Relaxed structures: RaZnPF

Films of RaZnPF were cut with (100) or (101) faces. Each has the bulk's composition, and bare surfaces. Indices refer to the conventional cell of the ordered crystal (P4/nmm). The in-plane lattice was held at the bulk's, and all atoms relaxed.

RaZnPF (P4/nmm), relaxed in r2SCAN+D4:
{"group": "P4/nmm", "origin": 2, "cell": {"a": 4.187, "c": 9.754}, "sites": [["F", "2b", 0.25, 0.75, 0.5], ["P", "2c", 0.25, 0.25, 0.1403], ["Ra", "2c", 0.25, 0.25, 0.6731], ["Zn", "2a", 0.25, 0.75, 0]]}

The (100) surface of RaZnPF (P4/nmm), 8.3 Å film, relaxed in HSE06:
16
Lattice="4.2155 0 0 0 9.7862 0 0 0 19.2361" pbc="T T F"
F 2.108 5.32 6.298
P 0 1.067 6.476
Ra 0 6.79 6.566
Zn 2.108 0.094 6.813
Ra 2.108 3.344 8.284
F 0 5.024 8.501
P 2.108 8.241 8.687
Zn 0 9.76 8.668
P 0 1.545 10.549
Zn 2.108 0.026 10.568
F 2.108 4.763 10.735
Ra 0 6.442 10.952
Zn 0 9.692 12.423
Ra 2.108 2.996 12.67
P 2.108 8.719 12.76
F 0 4.466 12.938

The (100) surface of RaZnPF (P4/nmm), 8.3 Å film, relaxed in PBEsol:
16
Lattice="4.1575 0 0 0 9.6384 0 0 0 19.2361" pbc="T T F"
F 2.079 5.231 6.32
P 0 1.032 6.51
Ra 0 6.712 6.58
Zn 2.079 0.057 6.879
Ra 2.079 3.288 8.292
F 0 4.964 8.51
P 2.079 8.083 8.731
Zn 0 9.596 8.695
Zn 2.079 0.043 10.541
P 0 1.556 10.505
F 2.079 4.674 10.726
Ra 0 6.35 10.944
Zn 0 9.581 12.357
Ra 2.079 2.927 12.656
P 2.079 8.606 12.726
F 0 4.408 12.916

The (100) surface of RaZnPF (P4/nmm), 8.3 Å film, relaxed in r2SCAN:
16
Lattice="4.2029 0 0 0 9.791 0 0 0 19.2361" pbc="T T F"
F 2.101 5.318 6.308
P 0 1.03 6.483
Ra 0 6.815 6.552
Zn 2.101 0.077 6.857
Ra 2.101 3.354 8.277
F 0 5.043 8.502
P 2.101 8.245 8.712
Zn 0 9.762 8.68
P 0 1.546 10.524
Zn 2.101 0.029 10.556
F 2.101 4.748 10.734
Ra 0 6.437 10.959
Zn 0 9.714 12.379
Ra 2.101 2.976 12.684
P 2.101 8.761 12.753
F 0 4.473 12.928

The (100) surface of RaZnPF (P4/nmm), 8.3 Å film, relaxed in r2SCAN+D4:
16
Lattice="4.1885 0 0 0 9.7531 0 0 0 19.2361" pbc="T T F"
F 2.094 5.29 6.302
P 0 1.032 6.488
Ra 0 6.789 6.547
Zn 2.094 0.075 6.865
Ra 2.094 3.338 8.279
F 0 5.027 8.5
P 2.094 8.207 8.716
Zn 0 9.72 8.683
P 0 1.546 10.52
Zn 2.094 0.033 10.553
F 2.094 4.726 10.736
Ra 0 6.415 10.957
Zn 0 9.678 12.372
Ra 2.094 2.964 12.689
P 2.094 8.721 12.748
F 0 4.463 12.934

The (101) surface of RaZnPF (P4/nmm), 7.6 Å film, relaxed in HSE06:
16
Lattice="10.6556 0 0 0 4.2155 0 0 0 19.8153" pbc="T T F"
P 8.741 0 6.622
F 4.419 0 6.923
Zn 9.585 2.108 7.257
Ra 6.015 2.108 7.451
Ra 2.112 0 8.311
F 3.612 2.108 8.912
Zn 8.983 0 9.042
P 10.385 2.108 9.619
P 6.747 0 10.196
Zn 8.149 2.108 10.773
F 2.864 0 10.903
Ra 4.365 2.108 11.504
Ra 0.461 0 12.364
Zn 7.547 0 12.559
F 2.058 2.108 12.892
P 8.391 2.108 13.194

The (101) surface of RaZnPF (P4/nmm), 7.6 Å film, relaxed in PBEsol:
16
Lattice="10.4969 0 0 0 4.1575 0 0 0 19.8153" pbc="T T F"
P 8.669 0 6.664
F 4.367 0 6.939
Zn 9.49 2.079 7.341
Ra 5.952 2.079 7.473
Ra 2.074 0 8.315
F 3.574 2.079 8.928
Zn 8.86 0 9.075
P 10.247 2.079 9.676
P 6.63 0 10.139
Zn 8.018 2.079 10.741
F 2.807 0 10.887
Ra 4.307 2.079 11.501
Ra 0.429 0 12.342
Zn 7.387 0 12.475
F 2.013 2.079 12.876
P 8.208 2.079 13.151

The (101) surface of RaZnPF (P4/nmm), 7.6 Å film, relaxed in r2SCAN:
16
Lattice="10.655 0 0 0 4.2029 0 0 0 19.8153" pbc="T T F"
P 8.806 0 6.642
F 4.426 0 6.92
Zn 9.608 2.101 7.314
Ra 6.028 2.101 7.438
Ra 2.107 0 8.302
F 3.625 2.101 8.915
Zn 8.984 0 9.058
P 10.376 2.101 9.656
P 6.755 0 10.159
Zn 8.147 2.101 10.757
F 2.852 0 10.9
Ra 4.369 2.101 11.513
Ra 0.448 0 12.377
Zn 7.523 0 12.501
F 2.05 2.101 12.895
P 8.325 2.101 13.173

The (101) surface of RaZnPF (P4/nmm), 7.6 Å film, relaxed in r2SCAN+D4:
16
Lattice="10.6145 0 0 0 4.1885 0 0 0 19.8153" pbc="T T F"
P 8.787 0 6.649
F 4.408 0 6.912
Zn 9.584 2.094 7.327
Ra 6.009 2.094 7.433
Ra 2.096 0 8.3
F 3.616 2.094 8.917
Zn 8.956 0 9.065
P 10.342 2.094 9.669
P 6.724 0 10.146
Zn 8.11 2.094 10.751
F 2.836 0 10.898
Ra 4.355 2.094 11.515
Ra 0.443 0 12.382
Zn 7.482 0 12.489
F 2.044 2.094 12.904
P 8.28 2.094 13.167
